Relaxed surfaces of WNaPb12S14 (R-3)

Miller indices refer to the conventional cell with roughly a = 11.0 Å, c = 20.2 Å. A slab's termination, or an adsorbate's site, needn't be the most stable one. Unless it was free, the lattice is the bulk crystal's, which may come from another functional.

A (3-1-24) slab (4 Na, 48 Pb, 56 S and 4 W atoms, net moment 10 μB), relaxed in r2SCAN+rVV10 with the first 28 atoms held:
112
Lattice="9.2736 0 0 -3.7933 26.0287 0 0 0 26.2804" pbc="T T F"
S -1.084 15.89 12.998
S 6.385 0.465 13.342
S 6.379 10.222 13.333
S -0.698 24.982 13.282
Pb 3.593 1.833 13.399
S 0.847 2.666 13.397
Pb 7.364 3.694 13.428
S 4.58 4.627 13.439
Pb 1.758 5.528 13.375
Pb 5.488 7.419 13.435
S 2.731 8.303 13.358
Pb -0.111 9.275 13.389
Na 3.584 11.11 13.4
Pb 7.278 12.945 13.412
S 4.437 13.917 13.443
Pb 1.679 14.801 13.366
Pb 5.409 16.692 13.426
S 2.587 17.593 13.362
Pb -0.197 18.526 13.373
S 6.32 19.554 13.404
Pb 3.575 20.387 13.402
Pb -1.975 22.28 13.439
W 1.687 24.124 13.4
Pb 5.349 25.969 13.362
S 0.788 11.998 13.468
S 0.782 21.755 13.459
S 4.072 23.266 13.519
S 8.252 6.33 13.803
Pb 1.813 5.5 7.425
Pb -0.31 9.216 7.421
Pb 1.725 14.951 7.419
Pb 5.417 16.796 7.423
Pb -0.155 18.648 7.396
S 0.739 2.833 7.479
Pb 7.334 3.636 7.461
S 4.552 5.155 7.513
S 3.067 8.296 7.536
S 6.261 9.786 7.517
Pb 3.5 11.128 7.458
S 0.715 11.983 7.545
Pb 7.272 13.14 7.511
S 2.712 17.634 7.515
S 6.39 19.618 7.471
Na 3.573 20.451 7.545
Pb -1.972 22.184 7.468
Pb 0.086 0.069 7.552
S 6.26 0.781 7.553
Pb 3.375 1.557 7.563
S 4.473 14.016 7.579
S 0.762 21.246 7.636
S 4.339 23.228 7.643
S 7.715 6.562 7.688
W 5.38 7.442 7.842
S -1.082 15.701 7.807
Pb 1.823 24.118 7.794
S 1.666 5.587 10.133
S -0.169 9.247 10.139
S -0.178 18.147 10.132
S -1.953 22.375 10.141
Pb -1.182 25.25 10.093
S 9.193 0.053 10.215
S 3.552 1.964 10.218
S 7.262 3.667 10.195
Pb 4.496 4.621 10.242
S 5.453 7.612 10.2
S 3.576 11.239 10.203
S 7.295 13.422 10.238
S 1.314 14.936 10.16
W -1.071 15.801 10.238
S 5.836 16.676 10.152
Pb 2.623 17.67 10.239
Pb 6.373 0.95 10.278
Na 0.78 2.814 10.313
Pb 2.61 8.342 10.28
Pb 6.333 10.255 10.298
Pb 0.789 12.087 10.274
Pb 4.503 14.03 10.319
Pb 6.324 19.553 10.337
Pb 8.221 6.439 10.368
S 3.574 20.374 10.366
Pb 0.808 21.325 10.383
Pb 4.509 23.184 10.374
S 1.663 24.018 10.718
S 1.681 24.203 15.847
Pb -1.152 15.822 16.002
Pb 6.417 0.731 16.103
S 3.663 1.92 16.138
S 1.351 5.603 16.116
S 5.94 7.329 16.116
Pb 2.634 8.356 16.123
S -0.126 8.77 16.129
Pb 6.266 10.241 16.134
S 7.307 13.051 16.134
S 1.638 14.751 16.133
Pb 2.639 17.697 16.146
S -0.171 18.603 16.088
S -2.087 22.316 16.138
Pb -1.086 24.996 16.07
S 5.387 25.985 16.1
Pb 0.898 2.726 16.199
S 7.406 4.047 16.172
Pb 4.71 4.636 16.214
S 3.599 11.016 16.178
Pb 0.876 12.118 16.192
Pb 4.478 13.91 16.175
S 5.449 16.69 16.152
Na 6.31 19.497 16.186
S 3.5 20.374 16.25
Pb 0.781 21.27 16.218
Pb 4.471 23.108 16.247
W 8.319 6.456 16.385
S 8.2 6.363 18.514

A (3-1-24) slab (4 Na, 48 Pb, 56 S and 4 W atoms, net moment 12 μB), relaxed in r2SCAN+rVV10 with the first 56 atoms held:
112
Lattice="9.2736 0 0 -3.7933 26.0287 0 0 0 24.4326" pbc="T T F"
S 2.709 17.794 10.346
S 6.889 0.858 10.63
W 0 0 10.748
Pb 3.662 1.845 10.71
S 0.905 2.369 10.69
Pb 7.386 3.738 10.747
S 4.641 4.57 10.745
Pb 5.551 7.432 10.722
S 6.524 10.207 10.706
Pb 3.683 11.179 10.737
S 0.899 12.126 10.681
Na -1.897 13.014 10.748
Pb 5.473 16.705 10.714
S 6.38 19.497 10.71
Pb 3.596 20.43 10.721
Pb -1.906 22.291 10.749
Pb 1.884 5.598 10.775
S -0.9 6.531 10.787
Pb 0.008 9.324 10.783
S 4.581 13.903 10.816
Pb 1.798 14.849 10.76
S -1.044 15.821 10.79
Pb -0.071 18.597 10.774
S 0.84 21.458 10.751
S 4.575 23.659 10.807
Pb 1.818 24.184 10.787
S -1.409 25.171 10.867
S 2.772 8.234 11.15
S 9.242 0.124 13.282
S 3.64 1.827 13.646
S 0.355 9.217 13.566
Pb 6.402 10.203 13.646
S 3.645 10.728 13.626
S -0.009 18.566 13.642
S 3.639 20.485 13.617
Pb -1.061 25.064 13.65
Pb 6.463 0.927 13.71
Pb 0.856 2.761 13.657
S 7.373 3.789 13.688
Pb 4.628 4.621 13.685
S 1.835 5.989 13.743
Pb -0.922 6.514 13.723
W 2.74 8.359 13.684
Pb 0.853 12.097 13.683
S 7.381 12.929 13.681
Pb 4.624 13.957 13.711
S 1.84 14.89 13.723
Pb -0.982 15.791 13.658
Pb 2.748 17.683 13.719
Pb 6.423 19.538 13.673
Na 0.844 21.373 13.684
Pb 4.538 23.208 13.696
S 1.696 24.18 13.726
S 5.125 7.501 13.803
S -1.952 22.262 13.752
S 5.512 16.593 14.087
S 3.576 19.997 7.836
Pb 6.486 1.002 7.881
S 3.772 1.783 7.931
Pb 0.903 2.873 7.903
S 7.467 3.763 7.874
Na 4.651 4.633 7.937
S 0.037 9.389 7.901
Pb 6.513 10.216 7.936
Pb 0.834 12.003 7.916
S 1.815 15.326 7.918
S 0.364 18.521 7.881
Pb 6.278 19.492 7.892
Pb 0.793 21.348 7.924
S 1.848 5.524 8.014
Pb -0.935 6.436 7.967
S 5.5 7.445 7.971
S 3.643 11.072 7.96
S 7.361 13.106 7.966
Pb 4.705 13.876 7.983
Pb -0.898 15.778 7.976
S 5.044 16.779 8.034
W 2.668 17.661 8.044
S -1.97 22.186 7.973
Pb 4.548 23.387 8.019
S 1.806 24.187 7.992
Pb -0.971 25.162 8.014
Pb 2.845 8.331 8.069
S -3.757 25.928 8.287
S 2.703 8.46 16.146
Pb 9.169 0.028 16.363
S 0.892 2.834 16.419
Pb -0.083 9.225 16.418
S 6.415 10.201 16.44
Pb 3.673 11 16.413
W 5.553 16.727 16.388
S 3.176 17.608 16.399
Pb 3.515 20.511 16.449
S 6.513 0.914 16.462
Pb 3.675 1.923 16.466
Na 7.363 3.725 16.496
Pb 1.837 5.486 16.529
S 8.242 6.575 16.502
S 0.917 12.202 16.46
Pb -1.846 13.039 16.509
Pb 1.943 14.895 16.54
Pb -0.156 18.61 16.457
S 6.406 19.062 16.514
S 0.859 21.281 16.466
Pb -1.887 22.384 16.516
S 4.577 23.315 16.472
Pb 1.707 24.172 16.497
S -1.09 24.999 16.531
S 4.546 4.596 16.559
Pb 5.528 7.357 16.552
S 4.645 14.39 16.596
S -1.417 15.867 16.552

A (2-1-13) slab (3 Na, 36 Pb, 42 S and 3 W atoms, net moment 7 μB), relaxed in r2SCAN+rVV10 with the first 33 atoms held:
84
Lattice="9.2736 0 0 2.7401 17.9121 0 0 0 27.379" pbc="T T F"
S 4.575 13.182 11.37
Pb 11.092 13.703 11.436
S 7.865 14.663 11.676
W 5.48 15.529 11.7
S 3.096 16.395 11.724
Pb 9.143 17.355 11.965
S 6.385 17.876 12.031
Pb 0.853 1.304 12.312
S 7.381 2.126 12.446
Pb 4.624 3.135 12.645
S 1.84 4.054 12.809
Pb 8.291 4.953 12.893
Pb 2.748 6.809 13.263
S 9.264 7.693 13.332
S 5.512 5.674 13.447
Pb 6.423 8.647 13.521
S 3.639 9.59 13.621
Na 10.117 10.455 13.834
S 7.321 11.321 14.046
Pb 4.538 12.263 14.146
S 5.449 15.236 14.22
S 10.97 13.217 14.335
Pb 8.213 14.102 14.404
Pb 2.669 15.958 14.774
S 9.12 16.857 14.858
Pb 6.337 17.775 15.023
S 0.84 0.872 15.221
Pb 7.368 1.694 15.355
S 4.575 3.034 15.636
Pb 1.818 3.556 15.702
S 7.865 4.516 15.943
W 5.48 5.381 15.967
S 3.096 6.247 15.991
S 4.79 7.054 7.559
S 10.201 8.218 7.566
S 3.969 10.308 7.716
Pb 6.492 9.336 7.804
Pb 10.033 11.477 8.169
S 7.362 12.204 8.295
W 2.98 8.265 8.371
Pb 4.587 13.276 8.548
S 11.053 14.022 8.656
Pb 8.268 15.077 8.868
Pb 2.701 16.981 9.021
S 9.265 17.723 9.224
Pb 3.651 0.816 9.338
S 5.521 15.811 9.267
S 0.907 1.647 9.46
Na 7.392 2.57 9.656
S 4.595 3.421 9.887
Pb 1.8 4.326 9.899
S 8.292 5.325 10.123
Pb 5.545 6.094 10.083
S 2.744 7.05 10.37
Pb 9.196 7.984 10.454
S 6.406 8.985 10.58
Pb 3.61 10.101 10.615
S 10.099 10.982 10.879
Pb 7.338 11.752 11.085
Pb 9.142 7.198 16.217
S 6.374 7.728 16.435
Pb 3.625 9.111 16.489
S 10.123 9.906 16.73
Pb 7.389 11.041 16.934
S 4.559 11.837 17.078
Pb 10.968 12.913 17.096
Pb 5.444 14.786 17.219
S 8.206 13.676 17.319
S 2.716 15.523 17.518
Pb 9.131 16.521 17.655
S 6.34 17.334 17.767
Na 0.831 0.399 17.992
S 7.316 1.287 18.238
Pb 4.581 2.221 18.316
S 5.402 4.955 18.402
S 1.695 3.19 18.476
Pb 8.216 3.892 18.621
Pb 2.722 5.769 18.792
S 9.252 6.958 19.126
Pb 6.46 7.648 19.267
S 3.61 8.706 19.418
Pb 10.133 9.444 19.43
S 7.13 10.317 19.701
Pb 4.651 11.144 19.77

A (10-11) slab (2 Na, 24 Pb, 28 S and 2 W atoms, net moment 5.9 μB), relaxed in r2SCAN+rVV10 with the first 28 atoms held:
56
Lattice="9.2736 0 0 -2.7401 8.8595 0 0 0 31.7784" pbc="T T F"
Pb 3.801 5.009 11.672
S 3.762 8.374 11.924
W 6.533 2.021 12.32
S 6.565 4.527 12.716
Pb 6.526 7.892 12.968
S -0.355 1.811 13.16
Pb 0.071 4.866 13.56
S 0.009 7.721 13.838
Pb 2.871 1.784 14.15
S 2.893 4.705 14.448
S 5.628 1.708 14.669
Pb 2.851 7.646 14.807
Pb 5.677 4.616 15.377
S 5.634 7.489 15.742
Pb 8.421 1.618 16.036
S -0.84 4.536 16.402
Na -0.844 7.461 16.633
S 1.893 1.526 16.863
Pb 1.906 4.444 17.23
S 1.952 7.433 17.524
Pb 4.65 1.446 17.889
Pb 4.736 7.275 18.459
S 4.698 4.354 18.597
S 7.433 1.357 18.818
Pb 7.456 4.278 19.116
S -1.696 7.201 19.428
Pb 0.982 1.196 19.706
S 1.409 4.251 20.106
Pb -0.813 8.792 7.553
S 1.989 2.565 7.909
Na 2.098 5.453 8.21
S 1.715 8.318 8.249
Pb 4.673 2.49 8.593
S 4.764 5.414 8.998
Pb 4.597 8.301 9.293
S 7.47 2.327 10.022
Pb 7.364 5.162 10.025
S -1.856 8.223 10.062
Pb 0.937 2.308 10.536
S 1.049 5.206 10.78
Pb 0.969 8.048 11.05
S 4.219 2.24 11.322
Pb 1.144 7.086 20.374
S 3.761 1.542 20.615
W 3.864 4.075 20.964
S 3.894 6.581 21.315
Pb 6.619 1.222 21.722
S 6.214 3.983 21.718
Pb 6.738 6.937 22.082
S 0.11 0.923 22.326
Pb 0.361 3.854 22.683
S 0.312 6.752 23.028
S 2.98 3.765 23.229
Pb 3.072 0.979 23.414
Pb 2.892 6.833 23.944
S 5.627 0.652 24.188

A (01-12) slab (2 Na, 24 Pb, 28 S and 2 W atoms, net moment 6 μB), relaxed in r2SCAN+rVV10 with the first 30 atoms held:
56
Lattice="9.2736 0 0 0 11.008 0 0 0 30.6449" pbc="T T F"
S 6.178 10.219 11.701
S 1.952 4.789 11.874
Pb 4.736 3.958 12.332
Pb 0.131 9.427 12.295
S 2.888 8.973 12.558
S 7.577 3.152 12.876
Pb 1.061 2.364 13.282
Pb 5.681 7.846 13.336
S 3.825 1.246 13.553
S 8.426 7.141 13.778
Pb 6.604 0.796 14.343
Pb 1.909 6.287 14.352
S 0.153 0 14.769
S 4.693 5.504 14.86
Pb 7.516 4.708 15.286
Pb 2.937 10.225 15.276
S 5.694 9.371 15.85
S 1.022 4.258 16.076
Pb 3.786 3.14 16.346
Pb 8.439 8.666 16.293
S 6.543 2.352 16.752
S 1.958 7.539 17.071
Pb 0.111 1.546 17.297
Pb 4.715 7.085 17.334
S 2.894 0.715 17.754
S 7.942 6.293 17.928
Na 5.69 0 18.285
W 1.053 5.504 18.285
S 3.438 4.715 18.643
S 8.486 10.293 18.817
Pb 4.733 0.767 7.731
S 7.248 0.014 7.974
Pb 0.969 10.301 8.639
S 3.704 9.747 9.188
Pb 6.573 8.618 9.373
S 0.043 8.078 9.783
S 4.672 1.982 10.131
Pb 7.33 1.415 10.408
Pb 2.959 6.973 10.486
S 1.401 0.751 10.93
S 5.625 6.251 10.917
Na 8.456 5.577 11.449
W 3.762 10.998 11.355
Pb 6.64 3.906 19.24
Pb 1.924 9.44 19.181
S 0.163 3.528 19.53
S 4.819 8.572 19.675
Pb 7.495 7.992 20.122
Pb 2.987 2.33 20.316
S 1.069 6.741 20.447
S 5.63 1.746 20.682
Pb 3.868 6.278 21.129
S 6.612 5.411 21.713
Pb 0.174 4.723 21.96
S 3.022 3.924 22.592
Pb 5.574 3.194 22.922
